Relaxed structures: P2/c InNbO4(110) on F-43m CdSe(110)

2 cells of InNbO4(110) on 3 of CdSe(110), with [1-10] along [1-1-2]; the film is strained by +2.9% and −0.9% in the plane and −0.8% along its normal. The learned potential PET-MAD placed the film on the substrate, for up to three pairs of terminations. DFT then relaxed up to 6 Å on each side of the interface, with the rest of the substrate held and the rest of the film rigid, and the same atoms of each slab alone.

The strained slab of P2/c InNbO4(110) alone (20 In, 20 Nb and 80 O atoms), relaxed in r2SCAN+rVV10:
120
Lattice="4.3211 6.1109 0 -8.6421 6.1109 0 0 0 32" pbc="T T F"
O -0.611 5.879 6.813
O -4.932 8.935 6.813
O -3.042 3.341 6.885
O -7.363 6.397 6.885
Nb -1.627 4.446 7.545
Nb -5.948 7.502 7.545
In 0.274 7.693 7.473
In -4.048 10.749 7.473
O -0.457 3.145 7.972
O -4.778 6.201 7.972
O 2.721 5.238 8.1
O -1.6 8.293 8.1
O -2.204 5.208 9.151
O 1.353 7.346 9.25
O -6.525 8.264 9.151
O -2.968 10.402 9.25
Nb 2.222 5.619 9.815
Nb -2.099 8.675 9.814
In 0.105 2.537 9.878
In -4.216 5.592 9.877
O -0.19 0.472 10.076
O -4.511 3.527 10.076
O 0.599 4.676 10.063
O -3.722 7.732 10.063
O -1.712 3.169 10.909
O -6.033 6.224 10.908
O -0.945 7.4 10.857
O -5.266 10.455 10.857
In -1.161 5.323 11.129
In -5.482 8.378 11.129
Nb 0.96 8.381 11.107
Nb -3.361 11.436 11.107
O 1.766 6.66 11.652
O -2.555 9.716 11.652
O 1.109 2.522 11.812
O -3.212 5.577 11.812
O -3.901 2.819 12.828
O -8.222 5.874 12.828
O -0.275 4.819 12.979
O -4.596 7.874 12.979
Nb 0.515 3.064 13.514
Nb -3.806 6.12 13.514
In 2.671 6.116 13.498
In -1.65 9.172 13.498
O -1.116 2.14 13.718
O -5.437 5.196 13.718
O 2.419 4.039 13.752
O -1.902 7.094 13.752
O -2.647 4.873 14.562
O 0.889 6.77 14.597
O -6.968 7.928 14.562
O -3.432 9.825 14.597
In -2.899 2.796 14.815
Nb -0.743 5.848 14.801
In -7.22 5.852 14.815
Nb -5.064 8.903 14.801
O 0.046 4.096 15.336
O -4.276 7.151 15.336
O 3.672 6.092 15.487
O -0.649 9.147 15.487
O -1.321 6.377 16.514
O -5.642 9.433 16.514
O -2.015 2.266 16.665
O -6.336 5.322 16.665
In 0.93 3.564 17.184
In -3.391 6.619 17.184
Nb 3.096 6.623 17.2
Nb -1.225 9.678 17.2
O 0.678 1.486 17.438
O -3.643 4.542 17.438
O 1.465 5.699 17.404
O -2.856 8.754 17.404
O -0.067 8.431 18.248
O -4.388 11.487 18.248
O -0.852 4.218 18.283
O -5.173 7.273 18.283
Nb -2.483 3.296 18.487
Nb -6.804 6.351 18.487
In -0.319 6.355 18.501
In -4.64 9.41 18.501
O -1.695 1.543 19.022
O -6.016 4.599 19.022
O 1.931 3.54 19.173
O -2.39 6.595 19.173
O -3.083 3.838 20.189
O -7.405 6.893 20.189
O 0.579 5.811 20.345
O -3.742 8.867 20.345
In -0.812 1.034 20.863
In -5.133 4.09 20.863
Nb 1.387 4.092 20.888
Nb -2.934 7.148 20.888
O -0.26 3.191 21.099
O 3.294 5.074 21.147
O -4.581 6.246 21.099
O -1.027 8.13 21.147
O -1.777 5.894 21.922
O 1.757 7.798 21.934
O -6.098 8.95 21.922
O -2.564 10.854 21.934
In -2.077 3.835 22.116
In -6.398 6.891 22.116
Nb 0.134 6.857 22.186
Nb -4.188 9.912 22.186
O 1.002 5.132 22.75
O -3.319 8.188 22.75
O 0.234 1.157 22.84
O -4.087 4.212 22.84
O -0.363 7.245 23.897
O -4.684 10.3 23.897
O -1.527 3.224 24.02
O -5.848 6.28 24.02
Nb -0.35 1.926 24.442
Nb -4.671 4.981 24.442
In 2.081 4.783 24.512
In -2.24 7.838 24.512
O 1.058 3.038 25.107
O -3.263 6.094 25.107
O 2.956 6.601 25.172
O -1.365 9.656 25.172
